Relaxed surfaces of N9Mn2Fe6Au (R-3m)

Miller indices refer to the conventional cell with roughly a = 3.0 Å, c = 71.8 Å. A slab's termination, or an adsorbate's site, needn't be the most stable one. Unless it was free, the lattice is the bulk crystal's, which may come from another functional.

A (0001) slab (2 Au, 12 Fe, 4 Mn and 18 N atoms), relaxed in r2SCAN with the first 18 atoms held:
36
Lattice="3.0559 0 0 0 5.3 0 0 0 36.198" pbc="T T F"
Au 1.528 2.242 5.781
Au 0 4.892 5.781
N 1.528 2.232 8.03
N 0 4.882 8.03
Fe 0 1.32 8.624
Fe 1.528 3.97 8.624
N 0 1.252 10.546
N 1.528 3.902 10.546
Fe 1.528 0.359 11.232
Fe 0 3.009 11.232
N 1.528 0.315 13.157
N 0 2.965 13.157
Fe 1.528 2.072 13.841
Fe 0 4.722 13.841
N 1.528 2.093 15.764
N 0 4.743 15.764
Mn 0 1.245 16.672
Mn 1.528 3.895 16.672
N 1.528 0.3 17.881
N 0 2.95 17.881
Mn 1.528 2.006 19.093
Mn 0 4.656 19.093
N 0 1.156 19.999
N 1.528 3.806 19.999
Fe 0 1.178 21.926
Fe 1.528 3.828 21.926
N 1.528 0.282 22.604
N 0 2.932 22.604
Fe 1.528 0.232 24.531
Fe 0 2.882 24.531
N 1.528 1.976 25.212
N 0 4.626 25.212
Fe 1.528 1.906 27.134
Fe 0 4.556 27.134
N 0 0.985 27.621
N 1.528 3.635 27.621

A (0001) slab with CO2H added as an adsorbate (4 Au, 1 C, 24 Fe, 1 H, 8 Mn, 36 N and 2 O atoms, net moment 0.5 μB), relaxed in r2SCAN with the first 36 atoms held:
76
Lattice="-6.1118 0 0 -3.0559 -5.3 0 0 0 36.198" pbc="T T F"
Au -7.64 -3.058 5.781
Au -4.584 -3.058 5.781
Au -6.112 -0.408 5.781
Au -3.056 -0.408 5.781
N -7.64 -3.068 8.03
N -4.584 -3.068 8.03
N -6.112 -0.418 8.03
N -3.056 -0.418 8.03
Fe -6.112 -3.98 8.624
Fe -3.056 -3.98 8.624
Fe -4.584 -1.33 8.624
Fe -1.528 -1.33 8.624
N -6.112 -4.048 10.546
N -3.056 -4.048 10.546
N -4.584 -1.398 10.546
N -1.528 -1.398 10.546
Fe -7.64 -4.941 11.232
Fe -4.584 -4.941 11.232
Fe -6.112 -2.291 11.232
Fe -3.056 -2.291 11.232
N -7.64 -4.985 13.157
N -4.584 -4.985 13.157
N -6.112 -2.335 13.157
N -3.056 -2.335 13.157
Fe -7.64 -3.228 13.841
Fe -4.584 -3.228 13.841
Fe -6.112 -0.578 13.841
Fe -3.056 -0.578 13.841
N -7.64 -3.207 15.764
N -4.584 -3.207 15.764
N -6.112 -0.557 15.764
N -3.056 -0.557 15.764
Mn -6.112 -4.055 16.672
Mn -3.056 -4.055 16.672
Mn -4.584 -1.405 16.672
Mn -1.528 -1.405 16.672
N -7.639 -5.002 17.882
N -4.584 -5 17.882
N -6.112 -2.35 17.883
N -3.056 -2.351 17.883
Mn -7.638 -3.295 19.093
Mn -4.582 -3.295 19.093
Mn -6.11 -0.646 19.094
Mn -3.056 -0.645 19.094
N -6.112 -4.147 20.001
N -3.052 -4.147 20
N -4.583 -1.496 20.003
N -1.526 -1.497 20.001
Fe -6.112 -4.136 21.926
Fe -3.049 -4.137 21.924
Fe -4.581 -1.483 21.928
Fe -1.524 -1.487 21.925
N -7.637 -5.029 22.62
N -4.58 -5.028 22.594
N -6.109 -2.381 22.61
N -3.052 -2.382 22.605
Fe -7.642 -5.066 24.545
Fe -4.578 -5.069 24.517
Fe -6.121 -2.441 24.535
Fe -3.032 -2.447 24.528
N -4.575 -3.326 25.221
N -6.121 -0.69 25.202
N -3.046 -0.689 25.181
N -7.632 -3.326 25.266
Fe -4.566 -3.389 27.115
Fe -6.079 -0.733 27.127
Fe -3.102 -0.734 27.088
Fe -7.613 -3.464 27.244
N -5.998 -4.344 27.629
N -3.114 -4.319 27.63
N -4.578 -1.722 27.605
N -1.557 -1.617 27.888
C -1.568 -1.802 29.292
H -5.041 -5.255 29.531
O -7.486 -2.907 29.754
O -1.803 -0.75 30.06

A (0001) slab (4 Au, 24 Fe, 8 Mn and 36 N atoms), relaxed in r2SCAN with the first 36 atoms held:
72
Lattice="-6.1118 0 0 -3.0559 -5.3 0 0 0 36.198" pbc="T T F"
Au -7.64 -3.058 5.781
Au -4.584 -3.058 5.781
Au -6.112 -0.408 5.781
Au -3.056 -0.408 5.781
N -7.64 -3.068 8.03
N -4.584 -3.068 8.03
N -6.112 -0.418 8.03
N -3.056 -0.418 8.03
Fe -6.112 -3.98 8.624
Fe -3.056 -3.98 8.624
Fe -4.584 -1.33 8.624
Fe -1.528 -1.33 8.624
N -6.112 -4.048 10.546
N -3.056 -4.048 10.546
N -4.584 -1.398 10.546
N -1.528 -1.398 10.546
Fe -7.64 -4.941 11.232
Fe -4.584 -4.941 11.232
Fe -6.112 -2.291 11.232
Fe -3.056 -2.291 11.232
N -7.64 -4.985 13.157
N -4.584 -4.985 13.157
N -6.112 -2.335 13.157
N -3.056 -2.335 13.157
Fe -7.64 -3.228 13.841
Fe -4.584 -3.228 13.841
Fe -6.112 -0.578 13.841
Fe -3.056 -0.578 13.841
N -7.64 -3.207 15.764
N -4.584 -3.207 15.764
N -6.112 -0.557 15.764
N -3.056 -0.557 15.764
Mn -6.112 -4.055 16.672
Mn -3.056 -4.055 16.672
Mn -4.584 -1.405 16.672
Mn -1.528 -1.405 16.672
N -7.64 -5.003 17.882
N -4.583 -5.003 17.882
N -6.11 -2.353 17.882
N -3.054 -2.353 17.882
Mn -7.639 -3.301 19.094
Mn -4.583 -3.3 19.094
Mn -6.11 -0.65 19.094
Mn -3.055 -0.65 19.093
N -6.11 -4.149 20
N -3.054 -4.149 20
N -4.582 -1.499 20.001
N -1.526 -1.499 20
Fe -6.106 -4.128 21.928
Fe -3.048 -4.128 21.927
Fe -4.577 -1.477 21.929
Fe -1.521 -1.478 21.927
N -7.632 -5.024 22.608
N -4.576 -5.024 22.603
N -6.104 -2.374 22.605
N -3.049 -2.374 22.604
Fe -7.632 -5.079 24.536
Fe -4.575 -5.074 24.53
Fe -6.106 -2.427 24.533
Fe -3.045 -2.425 24.532
N -7.631 -3.334 25.211
N -4.574 -3.331 25.217
N -6.106 -0.682 25.213
N -3.044 -0.681 25.215
Fe -7.631 -3.403 27.143
Fe -4.574 -3.399 27.128
Fe -6.104 -0.752 27.138
Fe -3.043 -0.751 27.135
N -6.082 -4.323 27.622
N -3.067 -4.32 27.624
N -4.569 -1.681 27.616
N -1.521 -1.664 27.632

A (0001) slab with CO2H added as an adsorbate (4 Au, 1 C, 24 Fe, 1 H, 8 Mn, 36 N and 2 O atoms), relaxed in r2SCAN with the first 36 atoms held:
76
Lattice="-6.1118 0 0 -3.0559 -5.3 0 0 0 36.198" pbc="T T F"
N -6.112 -4.319 6.073
N -3.056 -4.319 6.073
N -4.584 -1.669 6.073
N -1.528 -1.669 6.073
Fe -7.64 -3.397 6.56
Fe -4.584 -3.397 6.56
Fe -6.112 -0.747 6.56
Fe -3.056 -0.747 6.56
N -7.64 -3.328 8.481
N -4.584 -3.328 8.481
N -6.112 -0.678 8.481
N -3.056 -0.678 8.481
Fe -7.64 -5.073 9.162
Fe -4.584 -5.073 9.162
Fe -6.112 -2.423 9.162
Fe -3.056 -2.423 9.162
N -7.64 -5.022 11.088
N -4.584 -5.022 11.088
N -6.112 -2.372 11.088
N -3.056 -2.372 11.088
Fe -6.112 -4.129 11.772
Fe -3.056 -4.129 11.772
Fe -4.584 -1.479 11.772
Fe -1.528 -1.479 11.772
N -6.112 -4.15 13.695
N -3.056 -4.15 13.695
N -4.584 -1.5 13.695
N -1.528 -1.5 13.695
Mn -7.64 -3.302 14.604
Mn -4.584 -3.302 14.604
Mn -6.112 -0.652 14.604
Mn -3.056 -0.652 14.604
N -7.64 -5.004 15.815
N -4.584 -5.004 15.815
N -6.112 -2.354 15.815
N -3.056 -2.354 15.815
Mn -6.112 -4.059 17.024
Mn -3.056 -4.059 17.024
Mn -4.584 -1.409 17.024
Mn -1.528 -1.409 17.024
N -7.639 -3.211 17.934
N -4.585 -3.211 17.934
N -6.113 -0.56 17.934
N -3.055 -0.56 17.934
Fe -7.636 -3.23 19.856
Fe -4.583 -3.232 19.856
Fe -6.111 -0.581 19.856
Fe -3.052 -0.58 19.856
N -7.637 -4.989 20.537
N -4.582 -4.989 20.548
N -6.11 -2.339 20.546
N -3.054 -2.34 20.537
Fe -4.583 -4.956 22.471
Fe -7.633 -4.944 22.459
Fe -6.112 -2.302 22.468
Fe -3.05 -2.297 22.459
N -3.051 -4.053 23.138
N -4.579 -1.402 23.134
N -6.108 -4.06 23.164
N -1.527 -1.413 23.169
Fe -6.104 -4.019 25.093
Fe -3.025 -3.986 25.061
Fe -1.534 -1.377 25.101
Fe -4.563 -1.332 25.056
N -4.569 -3.074 25.622
N -6.109 -0.429 25.623
N -7.608 -3.109 25.816
N -3.046 -0.434 25.811
Au -4.636 -3.117 27.804
Au -3.002 -0.519 27.848
Au -6.019 -0.37 27.802
Au -7.661 -3.005 27.851
O -1.691 -2.739 29.934
O -2.854 -0.772 29.932
C -2.272 -1.754 30.46
H -2.27 -1.752 31.559
